Relaxed structures: Pm-3m MgAg(110) on I4/mcm Mo5Si3(100)

6 cells of MgAg(110) on 2 of Mo5Si3(100), with [1-10] along [010]; the film is strained by +3.7% and −0.8% in the plane and +0.0% along its normal. The learned potential PET-MAD placed the film on the substrate, for up to three pairs of terminations. DFT then relaxed up to 6 Å on each side of the interface, with the rest of the substrate held and the rest of the film rigid, and the same atoms of each slab alone.

The interface (30 Ag, 30 Mg, 60 Mo and 36 Si atoms), relaxed in r2SCAN+rVV10:
156
Lattice="0 9.6335 0 -9.7839 0 0 0 0 38.4" pbc="T T F"
Si -7.349 1.567 6.819
Si -2.457 1.567 6.819
Si -4.891 8.067 6.815
Si 0.001 8.067 6.815
Mo -7.332 4.005 7.522
Mo -2.441 4.005 7.522
Mo -9.782 5.633 7.521
Mo -4.89 5.633 7.521
Mo -4.897 0.711 7.919
Mo -0.005 0.711 7.919
Mo -7.338 8.925 7.921
Mo -2.446 8.925 7.921
Si -9.777 3.202 8.294
Si -4.885 3.202 8.294
Si -7.337 6.435 8.297
Si -2.445 6.435 8.297
Mo -7.335 2.172 9.289
Mo -2.443 2.172 9.289
Mo -9.783 7.466 9.288
Mo -4.891 7.466 9.288
Si -8.562 0.003 10.024
Si -6.116 0.001 10.025
Si -3.67 0.003 10.024
Si -1.224 0.001 10.025
Mo -8.561 4.818 9.997
Mo -6.114 4.818 9.997
Mo -3.669 4.818 9.997
Mo -1.222 4.818 9.997
Mo -4.891 2.188 10.73
Mo 0.001 2.188 10.73
Mo -7.337 7.449 10.73
Mo -2.445 7.449 10.73
Si -7.338 3.203 11.627
Si -2.446 3.203 11.627
Si -4.892 6.433 11.627
Si 0 6.433 11.627
Mo -7.338 0.74 12.152
Mo -2.446 0.74 12.152
Mo -4.892 8.894 12.152
Mo 0 8.894 12.152
Mo -4.892 4.077 12.654
Mo 0 4.077 12.654
Mo -7.338 5.556 12.654
Mo -2.446 5.556 12.654
Si -4.892 1.611 13.2
Si 0 1.611 13.2
Si -7.338 8.022 13.2
Si -2.446 8.022 13.2
Mo -7.338 2.66 14.072
Mo -2.446 2.66 14.072
Mo -4.892 6.974 14.072
Mo 0 6.974 14.072
Mo -8.561 0 14.811
Mo -6.115 0 14.811
Mo -3.669 0 14.811
Mo -1.223 0 14.811
Si -8.561 4.817 14.811
Si -6.115 4.817 14.811
Si -3.669 4.817 14.811
Si -1.223 4.817 14.811
Mo -9.78 2.644 15.546
Mo -4.895 2.642 15.54
Mo -7.338 6.997 15.54
Mo -2.445 6.987 15.533
Si -7.34 1.585 16.405
Si -2.442 1.594 16.416
Si -9.775 8.038 16.41
Si -4.897 8.033 16.42
Mo -7.338 4.037 16.97
Mo -2.447 4.038 16.962
Mo -9.779 5.593 16.97
Mo -4.895 5.595 16.967
Mo -4.888 0.7 17.513
Mo -0.004 0.704 17.515
Mo -7.33 8.923 17.535
Mo -2.446 8.911 17.497
Si -9.773 3.243 17.945
Si -4.908 3.236 17.94
Si -7.336 6.403 17.934
Si -2.442 6.397 17.94
Mo -7.338 2.159 18.828
Mo -2.442 2.163 18.873
Mo -9.775 7.484 18.853
Mo -4.888 7.46 18.896
Mo -8.551 4.848 19.638
Mo -6.114 4.844 19.632
Mo -3.673 4.806 19.606
Mo -1.221 4.821 19.624
Si -8.563 0.01 19.834
Si -6.104 0.015 19.829
Si -3.657 9.625 19.75
Si -1.221 9.623 19.784
Mo -4.859 2.167 20.113
Mo -0.028 2.178 20.112
Mo -7.323 7.461 20.137
Mo -2.439 7.46 20.143
Mg -7.365 2.405 21.692
Ag -2.434 2.787 21.72
Mg -9.738 6.976 21.727
Ag -4.9 6.947 21.786
Ag -5.027 3.941 22.24
Ag -9.679 4.077 22.224
Mg -2.577 5.429 22.273
Mg -4.312 0.572 22.379
Mg -0.473 0.699 22.437
Mg -7.247 5.556 22.382
Ag -7.227 9.145 22.399
Ag -2.333 8.209 22.706
Ag -2.369 0.697 24.642
Mg -3.879 3.077 24.584
Mg -0.732 3.053 24.621
Mg -7.192 3.287 24.64
Ag -9.022 5.527 24.615
Ag -5.399 5.513 24.599
Ag -5.733 0.749 24.698
Ag -8.638 0.773 24.662
Mg -7.207 7.764 24.68
Mg -4.07 7.958 24.683
Mg -0.587 8.035 24.732
Ag -2.272 5.617 24.874
Mg -7.202 0.689 26.989
Mg -3.941 0.689 26.989
Mg -0.68 0.689 26.989
Ag -8.833 3.097 26.989
Ag -5.572 3.097 26.989
Ag -2.31 3.097 26.989
Mg -7.202 5.505 26.989
Mg -3.941 5.505 26.989
Mg -0.68 5.505 26.989
Ag -8.833 7.914 26.989
Ag -5.572 7.914 26.989
Ag -2.31 7.914 26.989
Ag -8.834 0.685 29.323
Ag -5.572 0.685 29.323
Ag -2.311 0.685 29.323
Mg -7.202 3.093 29.258
Mg -3.941 3.093 29.258
Mg -0.679 3.093 29.258
Ag -8.834 5.501 29.323
Ag -5.572 5.501 29.323
Ag -2.311 5.501 29.323
Mg -7.202 7.91 29.258
Mg -3.941 7.91 29.258
Mg -0.679 7.91 29.258
Ag -8.832 3.099 31.482
Ag -5.571 3.099 31.482
Ag -2.309 3.099 31.482
Ag -8.832 7.915 31.482
Ag -5.571 7.915 31.482
Ag -2.309 7.915 31.482
Mg -7.202 0.69 31.65
Mg -3.941 0.69 31.65
Mg -0.679 0.69 31.65
Mg -7.202 5.506 31.65
Mg -3.941 5.506 31.65
Mg -0.679 5.506 31.65

The strained slab of Pm-3m MgAg(110) alone (30 Ag and 30 Mg atoms), relaxed in r2SCAN+rVV10:
60
Lattice="0 9.6335 0 -9.7839 0 0 0 0 22.4" pbc="T T F"
Mg -7.169 0.631 6.474
Mg -3.908 0.631 6.474
Mg -0.646 0.631 6.474
Mg -7.169 5.447 6.474
Mg -3.908 5.447 6.474
Mg -0.646 5.447 6.474
Ag -8.8 3.039 6.644
Ag -5.538 3.039 6.644
Ag -2.277 3.039 6.644
Ag -8.8 7.856 6.644
Ag -5.538 7.856 6.644
Ag -2.277 7.856 6.644
Ag -8.8 0.627 8.859
Ag -5.538 0.627 8.859
Ag -2.277 0.627 8.859
Mg -7.169 3.035 8.884
Mg -3.908 3.035 8.884
Mg -0.646 3.035 8.884
Ag -8.8 5.443 8.859
Ag -5.538 5.443 8.859
Ag -2.277 5.443 8.859
Mg -7.169 7.852 8.884
Mg -3.908 7.852 8.884
Mg -0.646 7.852 8.884
Mg -7.169 0.627 11.2
Mg -3.908 0.627 11.2
Mg -0.647 0.627 11.2
Ag -8.8 3.036 11.2
Ag -5.539 3.036 11.2
Ag -2.277 3.036 11.2
Mg -7.169 5.444 11.2
Mg -3.908 5.444 11.2
Mg -0.647 5.444 11.2
Ag -8.8 7.853 11.2
Ag -5.539 7.853 11.2
Ag -2.277 7.853 11.2
Ag -8.801 0.623 13.535
Ag -5.539 0.623 13.535
Ag -2.278 0.623 13.535
Mg -7.169 3.032 13.47
Mg -3.907 3.032 13.47
Mg -0.646 3.032 13.47
Ag -8.801 5.44 13.535
Ag -5.539 5.44 13.535
Ag -2.278 5.44 13.535
Mg -7.169 7.849 13.47
Mg -3.907 7.849 13.47
Mg -0.646 7.849 13.47
Ag -8.799 3.038 15.693
Ag -5.537 3.038 15.693
Ag -2.276 3.038 15.693
Ag -8.799 7.854 15.693
Ag -5.537 7.854 15.693
Ag -2.276 7.854 15.693
Mg -7.169 0.629 15.861
Mg -3.908 0.629 15.861
Mg -0.646 0.629 15.861
Mg -7.169 5.445 15.861
Mg -3.908 5.445 15.861
Mg -0.646 5.445 15.861

The interface (30 Ag, 30 Mg, 60 Mo and 36 Si atoms), relaxed in r2SCAN+rVV10:
156
Lattice="0 9.6335 0 -9.7839 0 0 0 0 38.4" pbc="T T F"
Mo -7.321 2.57 7.022
Mo -2.429 2.57 7.022
Mo -9.765 7.062 7.024
Mo -4.873 7.062 7.024
Si -8.557 4.809 7.295
Si -6.11 4.82 7.296
Si -3.665 4.809 7.295
Si -1.218 4.82 7.296
Mo -8.559 0.005 7.65
Mo -3.667 0.005 7.65
Mo -6.115 9.629 7.647
Mo -1.223 9.629 7.647
Mo -9.779 2.651 8.181
Mo -4.887 2.651 8.181
Mo -7.338 6.98 8.181
Mo -2.446 6.98 8.181
Si -7.335 1.615 9.215
Si -2.443 1.615 9.215
Si -4.894 8.021 9.214
Si -0.002 8.021 9.214
Mo -7.333 4.139 9.579
Mo -2.441 4.139 9.579
Mo -9.78 5.494 9.577
Mo -4.888 5.494 9.577
Mo -9.782 0.751 10.18
Mo -4.89 0.751 10.18
Mo -7.339 8.885 10.181
Mo -2.447 8.885 10.181
Si -9.781 3.202 10.669
Si -4.889 3.202 10.669
Si -7.337 6.433 10.668
Si -2.445 6.433 10.668
Mo -7.337 2.168 11.6
Mo -2.445 2.168 11.6
Mo -4.892 7.466 11.601
Mo 0 7.466 11.601
Si -8.561 0 12.307
Si -6.115 0 12.307
Si -3.669 0 12.307
Si -1.223 0 12.307
Mo -8.561 4.817 12.307
Mo -6.115 4.817 12.307
Mo -3.669 4.817 12.307
Mo -1.223 4.817 12.307
Mo -4.892 2.157 13.046
Mo 0 2.157 13.046
Mo -7.338 7.477 13.046
Mo -2.446 7.477 13.046
Si -7.338 3.205 13.918
Si -2.446 3.205 13.918
Si -4.892 6.428 13.918
Si 0 6.428 13.918
Mo -7.338 0.74 14.464
Mo -2.446 0.74 14.464
Mo -4.892 8.894 14.464
Mo 0 8.894 14.464
Mo -4.892 4.077 14.966
Mo 0 4.077 14.966
Mo -7.338 5.556 14.966
Mo -2.446 5.556 14.966
Si -4.884 1.607 15.485
Si -0.006 1.605 15.518
Si -7.349 8.026 15.489
Si -2.44 8.026 15.513
Mo -7.344 2.648 16.38
Mo -2.441 2.667 16.387
Mo -4.891 6.987 16.378
Mo -0.005 6.965 16.387
Mo -6.115 0.004 17.112
Mo -3.662 0.022 17.125
Si -8.565 4.795 17.113
Si -6.118 4.821 17.088
Si -3.672 4.84 17.11
Si -1.226 4.813 17.135
Mo -8.564 9.611 17.136
Mo -1.222 9.627 17.15
Mo -0.003 2.626 17.847
Mo -4.894 2.654 17.78
Mo -7.341 6.989 17.79
Mo -2.446 7 17.84
Si -7.368 1.581 18.809
Si -2.355 1.617 18.836
Si -0.064 8.002 18.839
Si -4.872 8.052 18.792
Mo -7.276 4.005 19.192
Mo -2.529 4.067 19.223
Mo -9.732 5.548 19.226
Mo -4.961 5.633 19.198
Mo -4.88 0.793 19.619
Mo -7.311 8.857 19.668
Mo -9.689 0.655 19.834
Mo -2.541 8.953 19.811
Si -0.193 3.225 20.224
Si -4.888 3.331 20.195
Si -7.39 6.306 20.188
Si -2.299 6.381 20.217
Mg -2.739 2.211 21.631
Mg -9.599 7.358 21.632
Mg -6.476 2.134 21.899
Ag -8.197 4.652 21.978
Ag -4.169 4.946 22.031
Ag -1.284 4.791 22.06
Mg -5.972 7.39 22.068
Ag -4.435 0.056 22.274
Ag -7.977 9.507 22.316
Ag -1.277 9.606 22.344
Mg -9.461 2.183 22.501
Mg -2.922 7.416 22.469
Mg -6.191 4.792 24.233
Ag -4.542 2.411 24.271
Ag -7.857 7.173 24.318
Ag -1.518 2.399 24.433
Ag -1.089 7.18 24.426
Ag -7.656 2.412 24.483
Mg -9.454 4.728 24.47
Mg -2.903 4.846 24.481
Ag -4.668 7.153 24.516
Mg -6.183 9.602 24.475
Mg -9.452 9.631 24.602
Mg -2.934 9.591 24.578
Mg -9.448 2.384 26.791
Mg -6.187 2.384 26.791
Mg -2.925 2.384 26.791
Ag -7.817 4.793 26.791
Ag -4.556 4.793 26.791
Ag -1.295 4.793 26.791
Mg -9.448 7.201 26.791
Mg -6.187 7.201 26.791
Mg -2.925 7.201 26.791
Ag -7.817 9.609 26.791
Ag -4.556 9.609 26.791
Ag -1.295 9.609 26.791
Ag -7.818 2.38 29.126
Ag -4.557 2.38 29.126
Ag -1.295 2.38 29.126
Mg -9.447 4.789 29.061
Mg -6.186 4.789 29.061
Mg -2.925 4.789 29.061
Ag -7.818 7.197 29.126
Ag -4.557 7.197 29.126
Ag -1.295 7.197 29.126
Mg -9.447 9.606 29.061
Mg -6.186 9.606 29.061
Mg -2.925 9.606 29.061
Ag -7.816 4.794 31.285
Ag -4.555 4.794 31.285
Ag -1.294 4.794 31.285
Ag -7.816 9.611 31.285
Ag -4.555 9.611 31.285
Ag -1.294 9.611 31.285
Mg -9.448 2.385 31.452
Mg -6.186 2.385 31.452
Mg -2.925 2.385 31.452
Mg -9.448 7.202 31.452
Mg -6.186 7.202 31.452
Mg -2.925 7.202 31.452

The interface (30 Ag, 30 Mg, 60 Mo and 36 Si atoms), relaxed in r2SCAN+rVV10:
156
Lattice="0 9.6335 0 -9.7839 0 0 0 0 38.4" pbc="T T F"
Mo -7.338 4.135 6.615
Mo -2.446 4.135 6.615
Mo -4.892 5.502 6.615
Mo 0 5.502 6.615
Si -9.778 3.092 7.249
Si -4.886 3.092 7.249
Si -7.332 6.548 7.245
Si -2.44 6.548 7.245
Mo -7.335 2.23 8.262
Mo -2.443 2.23 8.262
Mo -9.78 7.41 8.261
Mo -4.888 7.41 8.261
Si -8.562 0.003 8.719
Si -6.117 0.002 8.723
Si -3.67 0.003 8.719
Si -1.225 0.002 8.723
Mo -8.56 4.82 8.967
Mo -6.114 4.819 8.968
Mo -3.668 4.82 8.967
Mo -1.222 4.819 8.968
Mo -4.893 2.15 9.639
Mo -0.001 2.15 9.639
Mo -7.337 7.492 9.637
Mo -2.445 7.492 9.637
Si -7.336 3.187 10.587
Si -2.445 3.187 10.587
Si -9.782 6.451 10.588
Si -4.89 6.451 10.588
Mo -7.34 0.682 11.032
Mo -2.448 0.682 11.032
Mo -9.781 8.952 11.029
Mo -4.889 8.952 11.029
Mo -4.892 4.063 11.595
Mo 0 4.063 11.595
Mo -7.336 5.572 11.595
Mo -2.444 5.572 11.595
Si -4.892 1.611 12.123
Si 0 1.611 12.123
Si -7.338 8.022 12.123
Si -2.446 8.022 12.123
Mo -7.338 2.66 12.995
Mo -2.446 2.66 12.995
Mo -4.892 6.974 12.995
Mo 0 6.974 12.995
Mo -8.561 0 13.734
Mo -6.115 0 13.734
Mo -3.669 0 13.734
Mo -1.223 0 13.734
Si -8.561 4.817 13.734
Si -6.115 4.817 13.734
Si -3.669 4.817 13.734
Si -1.223 4.817 13.734
Mo -4.892 2.66 14.474
Mo 0 2.66 14.474
Mo -7.338 6.974 14.474
Mo -2.446 6.974 14.474
Si -7.34 1.597 15.325
Si -2.443 1.607 15.342
Si -4.892 8.031 15.341
Si -0.001 8.034 15.346
Mo -7.341 4.06 15.88
Mo -2.443 4.066 15.893
Mo -9.777 5.578 15.881
Mo -4.895 5.579 15.886
Mo -9.78 0.745 16.399
Mo -4.893 0.736 16.391
Mo -7.344 8.889 16.4
Mo -2.442 8.9 16.397
Si -4.87 3.2 16.924
Si -0.017 3.216 16.929
Si -2.442 6.446 16.924
Si -7.334 6.428 16.952
Mo -7.343 2.156 17.763
Mo -2.444 2.158 17.804
Mo -9.769 7.455 17.816
Mo -4.901 7.467 17.808
Mo -8.553 4.804 18.546
Mo -6.116 4.782 18.521
Mo -3.662 4.838 18.525
Mo -1.208 4.861 18.545
Si -6.145 0.023 18.582
Si -8.578 9.608 18.634
Si -3.68 9.618 18.587
Si -1.206 9.599 18.608
Mo -4.866 2.13 19.27
Mo -0.018 2.135 19.255
Mo -7.319 7.49 19.337
Mo -2.447 7.498 19.287
Si -7.321 3.053 20.112
Si -2.447 3.271 20.15
Si -4.888 6.414 20.155
Si -9.739 6.511 20.235
Mg -2.381 0.692 20.944
Mo -9.765 3.966 20.949
Mo -4.904 3.972 20.962
Mo -7.311 5.459 20.959
Mo -2.404 5.735 21.004
Mg -5.301 8.991 20.984
Mg -8.133 0.533 21.28
Ag -0.507 8.376 22.2
Ag -4.677 1.546 22.4
Ag -3.228 8.169 22.389
Ag -7.392 7.779 22.484
Ag -0.422 1.717 22.581
Ag -7.304 3.025 22.633
Mg -2.532 3.734 22.778
Mg -4.955 5.984 22.789
Mg -9.549 5.819 22.883
Ag -7.102 0.443 24.168
Ag -7.176 5.257 24.483
Ag -3.907 0.088 24.706
Ag -0.775 0.029 24.778
Mg -5.554 2.712 24.805
Mg -2.252 7.23 24.76
Mg -8.828 2.615 24.869
Mg -8.753 7.664 24.946
Mg -5.651 7.671 24.94
Mg -2.313 2.274 25.04
Ag -0.867 4.715 24.976
Ag -3.877 4.905 24.984
Mg -8.844 0.247 27.163
Mg -5.583 0.247 27.163
Mg -2.321 0.247 27.163
Ag -7.213 2.656 27.163
Ag -3.952 2.656 27.163
Ag -0.691 2.656 27.163
Mg -8.844 5.064 27.163
Mg -5.583 5.064 27.163
Mg -2.321 5.064 27.163
Ag -7.213 7.472 27.163
Ag -3.952 7.472 27.163
Ag -0.691 7.472 27.163
Mg -8.844 2.652 29.432
Mg -5.582 2.652 29.432
Mg -2.321 2.652 29.432
Mg -8.844 7.469 29.432
Mg -5.582 7.469 29.432
Mg -2.321 7.469 29.432
Ag -7.214 0.243 29.497
Ag -3.953 0.243 29.497
Ag -0.691 0.243 29.497
Ag -7.214 5.06 29.497
Ag -3.953 5.06 29.497
Ag -0.691 5.06 29.497
Ag -7.212 2.657 31.656
Ag -3.951 2.657 31.656
Ag -0.69 2.657 31.656
Ag -7.212 7.474 31.656
Ag -3.951 7.474 31.656
Ag -0.69 7.474 31.656
Mg -8.844 0.248 31.824
Mg -5.582 0.248 31.824
Mg -2.321 0.248 31.824
Mg -8.844 5.065 31.824
Mg -5.582 5.065 31.824
Mg -2.321 5.065 31.824
